Relaxed surfaces of Te3Na4In2 (R-3m)

Miller indices refer to the conventional cell with roughly a = 5.0 Å, c = 38.7 Å. A slab's termination, or an adsorbate's site, needn't be the most stable one. Unless it was free, the lattice is the bulk crystal's, which may come from another functional.

A (0001) slab (2 In, 4 Na and 3 Te atoms), relaxed in r2SCAN+rVV10:
9
Lattice="4.9434 0 0 -2.4717 4.2811 0 0 0 26.5495" pbc="T T F"
In 0 0 7.348
Te 2.472 1.427 8.98
Na 0 2.854 10.111
Na 2.472 1.427 12.163
Te 0 2.854 13.275
Na 0 0 14.387
Na 0 2.854 16.438
Te 0 0 17.57
In 2.472 1.427 19.201

A (01-15) slab (6 In, 12 Na and 9 Te atoms), relaxed in r2SCAN+rVV10 with the first 9 atoms held:
27
Lattice="4.9434 0 0 2.4717 15.131 0 0 0 25.3588" pbc="T T F"
Na 2.472 0.224 11.185
Na 4.943 4.666 11.942
Te 2.472 13.709 11.923
In 4.943 11.631 12.431
Te 2.472 3.018 12.679
In 2.472 9.536 12.928
Na 4.943 1.37 13.417
Te 4.943 7.458 13.436
Na 2.472 5.812 14.174
Na 4.943 2.223 7.452
Na 2.472 6.719 8.109
Te 2.472 0.576 8.188
In 2.472 13.668 8.67
Te 4.943 5.078 8.768
In 4.943 11.444 9.414
Na 2.472 3.408 9.619
Te 2.472 9.418 9.793
Na 4.943 7.733 10.403
Na 2.472 13.434 14.956
Te 4.943 11.749 15.566
Na 2.472 2.628 15.74
In 2.472 9.723 15.944
Te 4.943 0.958 16.591
In 4.943 7.499 16.689
Te 2.472 5.46 17.171
Na 4.943 14.448 17.249
Na 4.943 3.813 17.906

A (01-18) slab (8 In, 16 Na and 12 Te atoms), relaxed in r2SCAN+rVV10 with the first 12 atoms held:
36
Lattice="4.9434 0 0 0 17.5605 0 0 0 28.6987" pbc="T T F"
Na 0 11.839 12.357
Te 2.472 10.072 12.723
Na 0 8.304 13.089
Na 0 4.881 13.916
In 0 0.977 14.332
Te 2.472 3.114 14.283
Te 0 14.246 14.416
In 2.472 16.383 14.367
Na 2.472 12.479 14.783
Na 2.472 9.056 15.61
Te 0 7.288 15.976
Na 2.472 5.521 16.342
Na 0 10.506 7.43
In 0 6.659 7.749
Te 2.472 8.755 7.819
Na 2.472 14.698 9.031
Te 0 12.97 9.359
Na 2.472 11.147 9.834
Na 2.472 7.664 10.639
Te 0 5.843 11.042
In 2.472 3.721 11.081
In 0 1.427 11.344
Te 2.472 16.948 11.288
Na 0 15.168 11.513
Na 2.472 2.192 17.186
Te 0 0.412 17.411
In 2.472 15.933 17.355
In 0 13.639 17.618
Te 2.472 11.517 17.657
Na 0 9.696 18.06
Na 0 6.213 18.865
Te 2.472 4.39 19.34
Na 0 2.662 19.668
Te 0 8.605 20.879
In 2.472 10.701 20.95
Na 2.472 6.854 21.268
